Relaxed crystal structures

CaCoH3 (Pm-3m), no spin, relaxed in r2SCAN:
{"group": "Pm-3m", "cell": {"a": 3.471}, "sites": [["Ca", "1a", 0, 0, 0], ["Co", "1b", 0.5, 0.5, 0.5], ["H", "3c", 0, 0.5, 0.5]]}
